Relaxed crystal structures

Sr2VO4F (I41/amd), relaxed in r2SCAN:
{"group": "I4_1/amd", "origin": 2, "cell": {"a": 6.322, "c": 14.547}, "sites": [["Sr", "8c", 0, 0, 0], ["V", "4b", 0, 0.25, 0.375], ["O", "16h", 0, 0.0234, 0.3089], ["F", "4a", 0, 0.75, 0.125]]}

Sr2VO4F (P21/c), relaxed in r2SCAN:
{"group": "P2_1/c", "cell": {"a": 9.599, "b": 7.767, "c": 7.158, "beta": 108.51}, "sites": [["Sr", "4e", 0.1049, 0.1586, 0.4002], ["Sr", "4e", 0.5098, 0.6245, 0.242], ["V", "4e", 0.2063, 0.5738, 0.4588], ["O", "4e", 0.2127, 0.4217, 0.6355], ["O", "4e", 0.1404, 0.4662, 0.2411], ["O", "4e", 0.388, 0.6376, 0.509], ["O", "4e", 0.0922, 0.7395, 0.4528], ["F", "4e", 0.3894, 0.3777, 0.0461]]}

Sr2VO4F (C2/c), relaxed in r2SCAN:
{"group": "C2/c", "cell": {"a": 15.308, "b": 7.194, "c": 11.273, "beta": 122.1}, "sites": [["Sr", "8f", 0.5398, 0.7434, 0.4588], ["Sr", "8f", 0.1475, 0.3745, 0.8296], ["V", "8f", 0.3225, 0.5827, 0.185], ["O", "8f", 0.4049, 0.474, 0.3397], ["O", "8f", 0.3847, 0.7858, 0.1924], ["O", "8f", 0.2044, 0.6205, 0.1607], ["O", "8f", 0.3122, 0.4449, 0.0543], ["F", "8f", 0.0187, 0.4095, 0.8981]]}

Sr2VO4F (Pbcm), relaxed in r2SCAN:
{"group": "Pbcm", "cell": {"a": 6.557, "b": 7.459, "c": 11.07}, "sites": [["Sr", "4c", 0.6297, 0.25, 0], ["Sr", "4d", 0.1738, 0.4764, 0.25], ["V", "4c", 0.1366, 0.25, 0], ["O", "8e", 0.9826, 0.223, 0.1216], ["O", "8e", 0.2959, 0.4259, 0.0322], ["F", "4d", 0.5638, 0.2095, 0.25]]}

Sr2VO4F (C2/c), relaxed in r2SCAN:
{"group": "C2/c", "cell": {"a": 19.174, "b": 7.864, "c": 7.151, "beta": 109.03}, "sites": [["Sr", "8f", 0.3034, 0.4107, 0.3999], ["Sr", "4e", 0, 0.3707, 0.25], ["Sr", "4e", 0, 0.8734, 0.25], ["V", "8f", 0.3524, 0.8201, 0.4623], ["O", "8f", 0.3562, 0.6661, 0.6345], ["O", "8f", 0.3212, 0.7187, 0.2395], ["O", "8f", 0.4434, 0.8855, 0.5194], ["O", "8f", 0.2947, 0.9822, 0.4578], ["F", "8f", 0.4476, 0.6225, 0.0403]]}

Sr2VO4F (C2/m), relaxed in r2SCAN:
{"group": "C2/m", "cell": {"a": 13.741, "b": 5.462, "c": 7.237, "beta": 116.39}, "sites": [["Sr", "4i", 0.169, 0, 0.1183], ["Sr", "4i", 0.5205, 0, 0.2825], ["V", "4i", 0.1674, 0, 0.6478], ["O", "4i", 0.0916, 0, 0.3877], ["O", "4i", 0.3017, 0, 0.7074], ["O", "8j", 0.1452, 0.2533, 0.7643], ["F", "4g", 0, 0.2479, 0]]}

Sr2VO4F (P-1), relaxed in r2SCAN:
{"group": "P-1", "cell": {"a": 5.287, "b": 7.567, "c": 7.313, "alpha": 113.58, "beta": 110.54, "gamma": 92.21}, "sites": [["Sr", "2i", 0.0588, 0.278, 0.033], ["Sr", "2i", 0.2905, 0.8437, 0.6577], ["V", "2i", 0.3712, 0.3512, 0.6723], ["O", "2i", 0.201, 0.1831, 0.7138], ["O", "2i", 0.2242, 0.2776, 0.3985], ["O", "2i", 0.2831, 0.6536, 0.2625], ["O", "2i", 0.3393, 0.5866, 0.8058], ["F", "2i", 0.2666, 0.9914, 0.0233]]}

Sr2VO4F (P21/c), relaxed in r2SCAN:
{"group": "P2_1/n", "cell": {"a": 8.111, "b": 12.723, "c": 5.218, "beta": 107.44}, "sites": [["Sr", "4e", 0.1984, 0.1057, 0.1169], ["Sr", "4e", 0.7896, 0.0977, 0.3633], ["V", "4e", 0.0035, 0.345, 0.1932], ["O", "4e", 0.1862, 0.417, 0.3448], ["O", "4e", 0.8187, 0.4098, 0.1924], ["O", "4e", 0.016, 0.2226, 0.3291], ["O", "4e", 0.0016, 0.3271, 0.866], ["F", "4e", 0.0055, 0.9846, 0.2522]]}

Sr2VO4F (P21/c), relaxed in r2SCAN:
{"group": "P2_1/c", "cell": {"a": 6.534, "b": 7.418, "c": 11.238, "beta": 90.75}, "sites": [["Sr", "4e", 0.6302, 0.2506, 0.9851], ["Sr", "4e", 0.1765, 0.4734, 0.2519], ["V", "4e", 0.1365, 0.2493, 0.002], ["O", "4e", -0.021, 0.2226, 0.1197], ["O", "4e", 0.9879, 0.2825, 0.8787], ["O", "4e", 0.2998, 0.4218, 0.0373], ["O", "4e", 0.2937, 0.0711, 0.9696], ["F", "4e", 0.5575, 0.2069, 0.2702]]}

Sr2VO4F (Pna21), relaxed in r2SCAN:
{"group": "Pna2_1", "cell": {"a": 10.861, "b": 10.775, "c": 4.26}, "sites": [["Sr", "4a", 0.0813, 0.2003, 0.25], ["Sr", "4a", 0.1436, 0.5714, 0.2469], ["V", "4a", 0.1996, 0.8683, 0.3303], ["F", "4a", 0.4891, 0.0952, 0.246], ["O", "4a", 0.2336, 0.023, 0.2381], ["O", "4a", 0.3006, 0.749, 0.2406], ["O", "4a", 0.5531, 0.6834, 0.2561], ["O", "4a", 0.2861, 0.3717, 0.2228]]}

Sr2VO4F (Pc), relaxed in r2SCAN:
{"group": "Pc", "cell": {"a": 8.424, "b": 10.955, "c": 11.565, "beta": 111.32}, "sites": [["Sr", "2a", 0, 0.1063, 0], ["Sr", "2a", 0.1231, 0.3126, 0.7568], ["Sr", "2a", 0.1898, 0.1876, 0.3882], ["Sr", "2a", 0.3193, 0.3947, 0.1457], ["Sr", "2a", 0.496, 0.1084, 0.9994], ["Sr", "2a", 0.6363, 0.341, 0.7831], ["Sr", "2a", 0.676, 0.1579, 0.3622], ["Sr", "2a", 0.8219, 0.3911, 0.1462], ["V", "2a", 0.3048, 0.0597, 0.7012], ["V", "2a", 0.4297, 0.4395, 0.4471], ["V", "2a", 0.8105, 0.048, 0.7028], ["V", "2a", 0.9264, 0.4523, 0.441], ["O", "2a", 0.0476, 0.4829, 0.5959], ["O", "2a", 0.1005, 0.0823, 0.6852], ["O", "2a", 0.2421, 0.4159, 0.4637], ["O", "2a", 0.2799, 0.0174, 0.5501], ["O", "2a", 0.3947, 0.1986, 0.757], ["O", "2a", 0.387, 0.4534, 0.8297], ["O", "2a", 0.383, 0.0469, 0.3182], ["O", "2a", 0.4612, 0.3019, 0.3877], ["O", "2a", 0.5555, 0.482, 0.5995], ["O", "2a", 0.6165, 1.0136, 0.7053], ["O", "2a", 0.7299, 0.487, 0.4386], ["O", "2a", 0.7745, 0.0178, 0.5463], ["O", "2a", 0.8533, 0.1949, 0.758], ["O", "2a", 0.9179, 0.3043, 0.3893], ["O", "2a", 0.9367, 0.4517, 0.826], ["O", "2a", 0.9334, 0.0488, 0.3184], ["F", "2a", 0.0885, 0.2578, 0.173], ["F", "2a", 0.2309, 0.2426, 0.9726], ["F", "2a", 0.5757, 0.2636, 0.163], ["F", "2a", 0.743, 0.2362, 0.9827]]}

Sr2VO4F (Pbca), relaxed in r2SCAN:
{"group": "Pbca", "cell": {"a": 19.343, "b": 7.269, "c": 7.282}, "sites": [["Sr", "8c", 0.8136, 0.1186, 0.5739], ["Sr", "8c", 0.0104, 0.6281, 0.2369], ["V", "8c", 0.8579, 0.578, 0.5761], ["O", "8c", 0.8608, 0.43, 0.7599], ["O", "8c", 0.8232, 0.4446, 0.4087], ["O", "8c", 0.9445, 0.6383, 0.5422], ["O", "8c", 0.8057, 0.7602, 0.6151], ["F", "8c", 0.9448, 0.388, 0.0915]]}

Sr2VO4F (P21/c), relaxed in r2SCAN:
{"group": "P2_1/a", "cell": {"a": 13.766, "b": 5.332, "c": 7.514, "beta": 117.2}, "sites": [["Sr", "4e", 0.1694, 0.5142, 0.1575], ["Sr", "4e", 0.0163, 0.0275, 0.2793], ["V", "4e", 0.1631, 0.4887, 0.6507], ["O", "4e", 0.1449, 0.6701, 0.8223], ["O", "4e", 0.2987, 0.5092, 0.7157], ["O", "4e", 0.134, 0.1744, 0.6586], ["O", "4e", 0.0911, 0.5843, 0.4097], ["F", "4e", 0.008, 0.2531, 0.9934]]}

Ca2VO4F (P21/c), relaxed in r2SCAN:
{"group": "P2_1/c", "cell": {"a": 9.293, "b": 7.732, "c": 6.606, "beta": 108.02}, "sites": [["Ca", "4e", 0.1048, 0.1642, 0.392], ["Ca", "4e", 0.5077, 0.6398, 0.2271], ["V", "4e", 0.2046, 0.561, 0.4571], ["O", "4e", 0.2302, 0.3971, 0.642], ["O", "4e", 0.1205, 0.462, 0.2198], ["O", "4e", 0.3834, 0.643, 0.4871], ["O", "4e", 0.0826, 0.7104, 0.4849], ["F", "4e", 0.4004, 0.3887, 0.0675]]}

Ca2VO4F (C2/c), relaxed in r2SCAN:
{"group": "C2/c", "cell": {"a": 14.822, "b": 6.951, "c": 10.606, "beta": 122.2}, "sites": [["Ca", "8f", 0.538, 0.7498, 0.4601], ["Ca", "8f", 0.145, 0.3781, 0.8352], ["V", "8f", 0.3202, 0.5873, 0.1899], ["O", "8f", 0.4094, 0.4922, 0.3583], ["O", "8f", 0.3838, 0.7922, 0.1838], ["O", "8f", 0.1998, 0.6338, 0.1683], ["O", "8f", 0.3061, 0.4296, 0.0573], ["F", "8f", 0.0178, 0.4045, 0.8977]]}

Sr2VO4F (P21/c), relaxed in r2SCAN+rVV10:
{"group": "P2_1/c", "cell": {"a": 9.571, "b": 7.449, "c": 7.206, "beta": 107.57}, "sites": [["Sr", "4e", 0.1048, 0.1515, 0.4025], ["Sr", "4e", 0.5177, 0.6199, 0.2463], ["V", "4e", 0.2073, 0.586, 0.4559], ["O", "4e", 0.205, 0.4338, 0.6337], ["O", "4e", 0.1501, 0.4662, 0.2466], ["O", "4e", 0.3908, 0.6452, 0.5097], ["O", "4e", 0.0939, 0.7634, 0.4366], ["F", "4e", 0.3838, 0.379, 0.0413]]}

Sr2VO4F (P-1), relaxed in r2SCAN+rVV10:
{"group": "P-1", "cell": {"a": 5.256, "b": 7.52, "c": 7.276, "alpha": 113.6, "beta": 110.39, "gamma": 92.32}, "sites": [["Sr", "2i", 0.0587, 0.2781, 0.0315], ["Sr", "2i", 0.2904, 0.8414, 0.6572], ["V", "2i", 0.3713, 0.3517, 0.6736], ["O", "2i", 0.1984, 0.1799, 0.7108], ["O", "2i", 0.2232, 0.2835, 0.3999], ["O", "2i", 0.2823, 0.6548, 0.2641], ["O", "2i", 0.3427, 0.5883, 0.8134], ["F", "2i", 0.2671, 0.992, 0.0248]]}

Sr2VO4F (C2/c), relaxed in r2SCAN:
{"group": "C2/c", "cell": {"a": 15.024, "b": 5.489, "c": 14.951, "beta": 125.93}, "sites": [["Sr", "8f", 0.1741, 0.4993, 0.0979], ["Sr", "8f", 0.013, -0.0263, 0.8774], ["V", "8f", 0.1694, 0.4753, 0.8432], ["O", "8f", 0.1554, 0.6715, 0.7452], ["O", "8f", 0.3062, 0.4496, 0.9424], ["O", "8f", 0.1269, 0.1803, 0.7981], ["O", "8f", 0.1084, 0.5863, 0.901], ["F", "8f", -0.0084, 0.2592, -0.0157]]}

Sr2VO4F (P21/c), relaxed in r2SCAN:
{"group": "P2_1/c", "cell": {"a": 6.332, "b": 11.086, "c": 6.942, "beta": 100.85}, "sites": [["Sr", "4e", 0.1787, 0.1786, 0.1397], ["Sr", "4e", 0.2587, 0.5888, 0.0675], ["V", "4e", 0.3192, 0.6184, 0.6082], ["O", "4e", 0.1329, 0.7024, 0.6994], ["O", "4e", 0.1823, 0.5523, 0.402], ["O", "4e", 0.4022, 0.5058, 0.7742], ["O", "4e", 0.4779, 0.2148, 0.9282], ["F", "4e", 0.13, 0.1173, 0.4892]]}

Sr2VO4F (P21/c), relaxed in r2SCAN+rVV10:
{"group": "P2_1/c", "cell": {"a": 6.307, "b": 11.03, "c": 6.891, "beta": 101}, "sites": [["Sr", "4e", 0.1795, 0.1786, 0.1402], ["Sr", "4e", 0.2576, 0.5895, 0.0659], ["V", "4e", 0.319, 0.6179, 0.6068], ["O", "4e", 0.132, 0.7021, 0.6993], ["O", "4e", 0.1804, 0.5501, 0.4005], ["O", "4e", 0.4039, 0.5055, 0.7745], ["O", "4e", 0.4788, 0.2152, 0.9314], ["F", "4e", 0.1318, 0.1172, 0.4899]]}
